Relaxed structures from a DFT study of Zr(NEtMe)4 adsorbed on fluorinated β-Ga2O3(010), with 2.9 terminal F and 8.7 bridging F per nm²

They can include metastable forms and reference structures, such as a clean host or a free molecule. Learned potentials proposed many of the starting structures, and made any amorphous part.

A slab (C12F48Ga72H32N4O84Zr), relaxed in r2SCAN+rVV10 with the first 72 atoms held:
253
Lattice="14.7104 0 0 -4.4115 14.0154 0 0 0 34" pbc="T T F"
F 13.488 1.44 5
F 4.675 3.244 5.003
F 2.211 6.112 5
F 8.108 7.915 5.003
F 5.643 10.784 5
F -3.169 12.587 5.003
F 7.36 0.002 5.186
F 10.793 4.674 5.186
F -0.485 9.345 5.186
F 9.076 2.338 5.371
F -2.201 7.009 5.371
F 1.232 11.681 5.371
Ga 7.438 1.64 6.223
Ga 10.717 3.036 6.223
Ga 10.871 6.312 6.223
Ga -0.56 7.708 6.223
Ga -0.407 10.984 6.223
Ga 2.873 12.38 6.223
O 5.654 1.234 6.608
F 10.861 1.157 6.645
F 0.913 1.261 6.573
Ga 13.829 2.127 6.566
Ga 4.328 2.552 6.566
F 2.534 3.415 6.571
O 12.501 3.443 6.608
F 7.294 3.521 6.646
F -0.417 5.828 6.645
F 4.346 5.933 6.573
O 9.086 5.906 6.608
Ga 2.551 6.799 6.566
Ga 7.761 7.224 6.566
O 1.223 8.115 6.608
F 5.967 8.087 6.571
F 10.727 8.192 6.646
F 3.016 10.5 6.645
O -2.191 10.578 6.608
F 7.779 10.605 6.573
Ga 5.984 11.471 6.566
Ga -3.517 11.896 6.566
O 4.656 12.787 6.608
F 9.4 12.759 6.571
F -0.55 12.864 6.646
O 8.216 1.153 7.832
O 9.938 3.523 7.832
O 11.649 5.825 7.832
O -1.339 8.194 7.832
O 0.372 10.496 7.832
O 2.094 12.866 7.832
Ga 9.756 0.036 7.893
O 3.457 1.29 7.922
O -0.012 3.388 7.92
Ga 8.399 4.641 7.893
Ga 13.189 4.707 7.893
O 6.89 5.962 7.922
O 3.421 8.059 7.92
Ga -2.879 9.313 7.893
Ga 1.912 9.379 7.893
O 10.323 10.633 7.922
O 6.854 12.731 7.92
Ga 0.554 13.985 7.893
Ga 1.768 0.598 8.054
O 13.315 1.168 8.084
O 4.841 3.509 8.086
Ga 1.677 4.079 8.053
Ga 5.201 5.27 8.054
O 2.037 5.84 8.084
O 8.274 8.181 8.086
Ga 5.11 8.751 8.053
Ga 8.634 9.941 8.054
O 5.47 10.512 8.084
O -3.004 12.853 8.086
Ga 8.543 13.423 8.053
Ga 7.373 1.835 9.345
Ga 10.805 2.838 9.301
Ga 10.797 6.492 9.322
Ga -0.478 7.512 9.32
Ga -0.476 11.182 9.322
Ga 2.939 12.194 9.326
O 10.55 1.025 9.373
O 7.607 3.65 9.386
O -0.701 5.69 9.391
O 9.069 5.821 9.447
O 11.058 8.307 9.38
O 2.7 10.381 9.378
O -0.243 12.998 9.383
O 5.62 1.163 9.478
O 12.549 3.516 9.485
O 1.254 8.197 9.468
O -2.209 10.489 9.47
O 4.674 12.871 9.467
O 0.951 1.202 9.587
Ga 14.015 2.179 9.573
Ga 4.121 2.499 9.562
O 2.461 3.486 9.617
O 4.378 5.875 9.572
Ga 2.738 6.857 9.559
Ga 7.576 7.151 9.552
O 5.927 8.149 9.576
O 7.825 10.555 9.579
Ga 6.17 11.526 9.558
Ga -3.711 11.826 9.553
O 9.358 12.828 9.583
O 10.043 3.522 10.83
Ga 9.735 0.141 10.881
O 8.111 1.174 10.914
Ga 8.39 4.533 10.932
Ga -1.481 4.824 10.917
O 11.605 5.82 10.857
O 6.888 5.881 10.947
O -1.227 8.153 10.889
Ga -2.861 9.187 10.889
Ga 1.925 9.501 10.896
O 0.278 10.49 10.865
O 2.176 12.885 10.866
Ga 0.544 13.898 10.901
O 3.441 1.206 11.002
O 8.371 8.055 11.049
O 3.418 8.171 10.971
O 10.336 10.527 10.969
O 6.837 12.811 10.971
Ga 1.716 0.506 11.119
O 13.245 1.3 11.096
O 4.845 3.389 11.082
O -0.011 3.478 11.069
Ga 5.171 5.19 11.1
O 1.958 5.985 11.091
Ga 5.17 8.819 11.12
Ga 8.589 9.863 11.112
O 5.384 10.638 11.069
O -2.926 12.706 11.073
Ga 8.565 13.501 11.116
Ga 1.734 4.17 11.192
O 10.545 1.092 12.331
Ga 10.834 2.862 12.323
Ga 10.715 6.455 12.34
O 7.676 3.589 12.416
O 9.075 5.738 12.389
Ga -0.413 7.529 12.414
O 11.143 8.197 12.376
O 2.609 10.524 12.391
Ga -0.518 11.112 12.399
Ga 2.972 12.288 12.405
O -0.156 12.873 12.383
Ga 7.294 1.85 12.46
O -0.795 5.76 12.499
Ga 2.807 6.997 12.542
Ga 7.597 7.035 12.53
O 1.251 8.289 12.531
O -2.195 10.383 12.517
Ga 6.184 11.631 12.54
Ga 10.963 11.689 12.525
O 4.676 12.94 12.514
O 0.856 1.144 12.628
O 5.618 1.083 12.555
Ga -0.659 2.272 12.601
Ga 4.07 2.406 12.59
O 12.515 3.557 12.573
O 4.351 5.913 12.57
O 6.058 8.187 12.601
O 7.737 10.535 12.602
O 9.417 12.8 12.589
O 2.506 3.529 12.766
F 5.143 3.515 13.734
Ga 9.942 0.192 13.848
F 8.169 0.999 13.844
F 9.894 3.344 13.788
O 6.939 5.827 13.831
F 11.594 5.818 13.809
F 1.659 5.918 13.793
F 8.709 8.16 13.776
O 3.478 8.256 13.826
O 10.303 10.449 13.832
F 5.085 10.545 13.828
F -2.547 12.742 13.776
O 3.383 1.128 13.87
F 12.98 1.144 13.877
Ga -1.482 4.747 13.946
F -1.259 8.193 13.904
Ga 11.668 9.169 13.874
Ga 2.105 9.526 13.884
F 0.305 10.429 13.884
F 2.122 12.918 13.903
O 6.846 12.879 13.868
Ga 0.356 13.866 13.887
O -0.035 3.499 14.089
Ga 8.254 4.5 14.102
Ga 1.63 0.551 14.199
Ga 5.216 5.459 14.157
Ga 5.275 8.678 14.204
Ga 8.52 10.009 14.197
Ga 8.633 13.222 14.216
Ga 1.813 4.103 14.399
F 10.278 13.685 15.007
F 3.754 5.05 15.094
F 6.922 9.382 15.068
F 7.375 3.351 15.152
H 11.087 3.584 15.219
F 9.328 5.411 15.206
F 5.315 7.176 15.286
F 8.538 11.589 15.277
F 10.25 0.897 15.434
F 1.327 1.831 15.471
F 11.512 8.662 15.543
F 2.279 10.027 15.55
F 0.046 13.249 15.498
H 12.314 2.533 15.819
H 4.016 2.741 15.88
N 12.851 4.596 15.871
C 11.818 3.51 16.015
H 11.386 6.126 16.056
H 2.235 6.324 16.138
H 0.483 6.071 16.152
H -1.659 6.678 16.233
N 1.646 4.277 16.339
H 12.111 0.642 16.458
C 12.361 5.865 16.463
C 1.432 5.733 16.579
Zr -0.332 3.162 16.69
C 3.617 2.671 16.892
H 8.829 13.356 16.895
H 3.095 1.722 16.984
C 12.84 0.317 17.206
N 13.94 1.267 17.262
H 10.437 2.566 17.304
C 11.05 3.468 17.325
C 2.78 3.881 17.252
H 3.446 4.742 17.318
H -3.593 13.877 17.293
H 10.374 4.32 17.381
H 12.275 5.766 17.542
H 4.474 2.646 17.567
H 1.42 5.921 17.648
C 0.418 0.699 17.875
H 1.214 1.452 17.962
H 11.695 3.446 18.204
H 2.326 3.753 18.243
H -0.48 5.958 18.271
H 6.891 13.384 18.373
C 12.091 0.108 18.521
N -0.478 3.865 18.633
H 0.228 0.352 18.897
H 11.628 1.034 18.862
C -0.428 5.25 19.091
H 8.34 13.753 19.307
H 13.708 2.025 19.473
H 0.482 5.47 19.664
C -0.704 3.012 19.808
H -1.281 5.456 19.752
H 1.363 2.486 20.211
H 13.157 3.422 20.376
C 0.499 2.895 20.74
H 0.786 3.855 21.169
H 0.263 2.223 21.568

A slab (C12F48Ga72H32N4O84Zr), relaxed in r2SCAN+rVV10 with the first 72 atoms held:
253
Lattice="14.7104 0 0 -4.4115 14.0154 0 0 0 34" pbc="T T F"
F 13.488 1.44 5
F 4.675 3.244 5.003
F 2.211 6.112 5
F 8.108 7.915 5.003
F 5.643 10.784 5
F -3.169 12.587 5.003
F 7.36 0.002 5.186
F 10.793 4.674 5.186
F -0.485 9.345 5.186
F 9.076 2.338 5.371
F -2.201 7.009 5.371
F 1.232 11.681 5.371
Ga 7.438 1.64 6.223
Ga 10.717 3.036 6.223
Ga 10.871 6.312 6.223
Ga -0.56 7.708 6.223
Ga -0.407 10.984 6.223
Ga 2.873 12.38 6.223
O 5.654 1.234 6.608
F 10.861 1.157 6.645
F 0.913 1.261 6.573
Ga 13.829 2.127 6.566
Ga 4.328 2.552 6.566
F 2.534 3.415 6.571
O 12.501 3.443 6.608
F 7.294 3.521 6.646
F -0.417 5.828 6.645
F 4.346 5.933 6.573
O 9.086 5.906 6.608
Ga 2.551 6.799 6.566
Ga 7.761 7.224 6.566
O 1.223 8.115 6.608
F 5.967 8.087 6.571
F 10.727 8.192 6.646
F 3.016 10.5 6.645
O -2.191 10.578 6.608
F 7.779 10.605 6.573
Ga 5.984 11.471 6.566
Ga -3.517 11.896 6.566
O 4.656 12.787 6.608
F 9.4 12.759 6.571
F -0.55 12.864 6.646
O 8.216 1.153 7.832
O 9.938 3.523 7.832
O 11.649 5.825 7.832
O -1.339 8.194 7.832
O 0.372 10.496 7.832
O 2.094 12.866 7.832
Ga 9.756 0.036 7.893
O 3.457 1.29 7.922
O -0.012 3.388 7.92
Ga 8.399 4.641 7.893
Ga 13.189 4.707 7.893
O 6.89 5.962 7.922
O 3.421 8.059 7.92
Ga -2.879 9.313 7.893
Ga 1.912 9.379 7.893
O 10.323 10.633 7.922
O 6.854 12.731 7.92
Ga 0.554 13.985 7.893
Ga 1.768 0.598 8.054
O 13.315 1.168 8.084
O 4.841 3.509 8.086
Ga 1.677 4.079 8.053
Ga 5.201 5.27 8.054
O 2.037 5.84 8.084
O 8.274 8.181 8.086
Ga 5.11 8.751 8.053
Ga 8.634 9.941 8.054
O 5.47 10.512 8.084
O -3.004 12.853 8.086
Ga 8.543 13.423 8.053
Ga 7.348 1.829 9.313
Ga 10.798 2.845 9.317
Ga 10.797 6.501 9.323
Ga -0.484 7.518 9.321
Ga -0.479 11.175 9.329
Ga 2.939 12.198 9.327
O 10.559 1.03 9.372
O 7.599 3.644 9.37
O -0.724 5.703 9.377
O 11.04 8.315 9.379
O 2.701 10.382 9.375
O -0.235 12.989 9.403
O 5.619 1.147 9.477
O 12.534 3.522 9.467
O 9.06 5.823 9.468
O 1.251 8.204 9.467
O -2.217 10.498 9.471
O 4.68 12.867 9.466
O 0.964 1.191 9.607
Ga -0.682 2.182 9.565
Ga 4.136 2.478 9.557
O 2.491 3.473 9.579
O 4.392 5.869 9.588
Ga 2.746 6.862 9.553
Ga 7.571 7.162 9.559
O 5.924 8.148 9.585
O 7.821 10.539 9.588
Ga 6.174 11.529 9.557
Ga -3.703 11.841 9.565
O 9.353 12.817 9.583
O 8.127 1.146 10.847
Ga 9.767 0.149 10.884
O 10.031 3.529 10.858
Ga 8.389 4.522 10.881
Ga -1.505 4.816 10.896
O 11.561 5.816 10.864
O -1.24 8.213 10.862
Ga -2.886 9.2 10.895
Ga 1.919 9.499 10.888
O 0.281 10.519 10.888
O 2.172 12.877 10.872
O 3.452 1.183 10.992
O -0.015 3.481 10.985
O 6.899 5.86 10.984
O 3.42 8.156 10.97
O 10.331 10.53 10.982
O 6.844 12.826 10.976
Ga 0.524 13.861 10.953
O 13.254 1.302 11.081
O 4.919 3.362 11.072
Ga 1.715 4.169 11.105
Ga 5.162 5.176 11.124
O 1.958 5.984 11.064
O 8.358 8.039 11.078
Ga 5.156 8.83 11.125
Ga 8.592 9.857 11.127
O 5.388 10.645 11.072
O -2.93 12.719 11.087
Ga 8.581 13.506 11.119
Ga 1.705 0.523 11.183
O 10.467 1.165 12.366
Ga 7.313 1.759 12.369
Ga 10.851 2.919 12.385
O 7.684 3.515 12.362
O -0.807 5.848 12.371
Ga 10.76 6.421 12.399
Ga -0.434 7.605 12.395
O 11.132 8.178 12.383
O 2.659 10.492 12.36
Ga -0.526 11.132 12.425
Ga 2.997 12.258 12.386
Ga 4.095 2.377 12.546
O 12.527 3.632 12.518
O 9.071 5.728 12.533
Ga 2.774 6.973 12.533
O 1.259 8.291 12.513
O -2.204 10.404 12.541
Ga 6.186 11.639 12.547
O -0.112 12.879 12.52
O 4.68 12.964 12.511
O 5.642 1.061 12.553
Ga -0.674 2.287 12.587
O 2.576 3.528 12.595
O 4.315 5.865 12.61
Ga 7.554 7.039 12.554
O 6.017 8.156 12.613
O 7.714 10.508 12.614
Ga 10.962 11.717 12.559
O 9.401 12.804 12.604
O 0.861 1.164 12.709
O 3.415 1.134 13.805
F 8.167 1.093 13.849
F 12.867 1.199 13.763
F 5.216 3.501 13.789
O 0.001 3.575 13.849
F 1.63 5.898 13.797
F 8.659 8.147 13.821
O 3.464 8.22 13.83
O 10.282 10.437 13.831
F 5.08 10.524 13.811
F -2.684 12.803 13.784
O 6.849 12.896 13.846
Ga 9.938 0.198 13.871
F 10.004 3.586 13.868
Ga 8.218 4.476 13.868
Ga -1.325 4.884 13.885
O 6.874 5.777 13.855
F 11.598 5.759 13.892
F -1.271 8.264 13.884
Ga 11.646 9.161 13.888
Ga 2.132 9.522 13.861
F 0.357 10.398 13.871
F 2.2 12.849 13.903
Ga 0.408 13.938 14.039
Ga 1.788 4.036 14.189
Ga 5.084 5.389 14.23
Ga 5.242 8.642 14.22
Ga 8.501 10.025 14.219
Ga 8.617 13.293 14.215
Ga 1.665 0.662 14.337
F 3.449 4.766 15.055
F 6.855 9.314 15.084
F 10.105 13.938 15.097
F 1.851 2.506 15.235
F 5.177 7.026 15.28
F 8.515 11.607 15.265
H -1.001 11.847 15.317
F 10.169 0.784 15.501
F 7.947 3.789 15.454
F -1.008 5.542 15.474
F 11.397 8.564 15.51
F 2.412 10.103 15.493
H 6.47 1.511 15.755
F 2.159 0.123 16.037
H 5.457 3.35 16.032
H 1.518 12.021 16.036
N 0.625 13.945 15.957
H 2.775 13.922 15.973
C 6.352 0.552 16.261
C -0.593 11.757 16.329
H -0.386 10.7 16.504
C 0.685 12.554 16.497
H -1.375 12.079 17.013
H -0.398 1.935 17.106
C 5.469 3.619 17.087
H 0.705 3.938 17.094
H 5.159 4.674 17.193
H 6.425 0.741 17.335
H 6.512 3.551 17.409
Zr 3.259 1.229 17.521
H 0.919 12.636 17.563
H 2.346 4.101 17.723
H 0.313 0.478 17.797
N 4.593 2.744 17.82
C 0.21 1.555 17.942
C 1.368 3.659 17.934
N 1.505 2.209 17.977
H -2.838 13.03 18.593
H -0.367 1.707 18.863
N -0.969 13.857 19.008
H 0.762 5.363 19.118
C 4.44 3.133 19.222
C 0.801 4.276 19.21
H 3.963 4.124 19.284
H -0.214 3.927 19.407
C -2.119 13.063 19.42
H 5.451 0.209 19.483
H -1.8 12.021 19.577
H 3.729 2.44 19.705
H 6.396 3.956 19.684
H 6.28 2.212 19.925
C 0.167 13.715 19.895
C 5.739 3.154 20.022
H 0.433 12.655 20.023
H 1.424 4.02 20.07
H 1.286 0.609 20.518
C -2.822 13.586 20.668
H 4.399 0.116 20.896
H -3.711 12.991 20.886
H 5.526 3.322 21.079
H -2.171 13.541 21.542

The free adsorbate (C12H32N4Zr), relaxed in r2SCAN+rVV10:
49
C12H32N4Zr
Zr -0.194 0.034 -0.27
C -0.579 -4.028 0.945
C 0.453 -2.945 0.641
N 0.047 -2.012 -0.391
C 0.008 -2.592 -1.718
H -1.526 -3.576 1.246
H -0.766 -4.659 0.075
H -0.232 -4.675 1.754
H 1.406 -3.426 0.357
H 0.658 -2.379 1.556
H -0.157 -1.812 -2.471
H 0.957 -3.091 -1.972
H -0.796 -3.331 -1.845
C 2.262 1.284 3.092
C 1.199 1.745 2.098
N 0.352 0.684 1.601
C -0.505 0.084 2.603
H 2.89 0.508 2.649
H 1.813 0.877 3.999
H 2.901 2.119 3.386
H 0.581 2.527 2.576
H 1.686 2.219 1.24
H 0.042 -0.512 3.346
H -1.226 -0.601 2.131
H -1.097 0.838 3.147
C 2.96 -0.112 -0.913
C 2.337 0.831 -1.929
N 0.915 1.027 -1.717
C 0.368 1.936 -2.704
H 2.519 -1.11 -0.974
H 2.819 0.257 0.108
H 4.033 -0.208 -1.084
H 2.854 1.804 -1.885
H 2.52 0.443 -2.945
H -0.706 2.063 -2.559
H 0.524 1.565 -3.729
H 0.841 2.928 -2.648
C -1.986 2.766 0.276
C -2.849 1.749 -0.45
N -2.165 0.499 -0.708
C -3.043 -0.445 -1.37
H -2.521 3.711 0.385
H -1.062 2.972 -0.274
H -1.711 2.413 1.271
H -3.193 2.182 -1.407
H -3.766 1.568 0.136
H -3.409 -0.053 -2.331
H -3.929 -0.677 -0.759
H -2.528 -1.388 -1.567
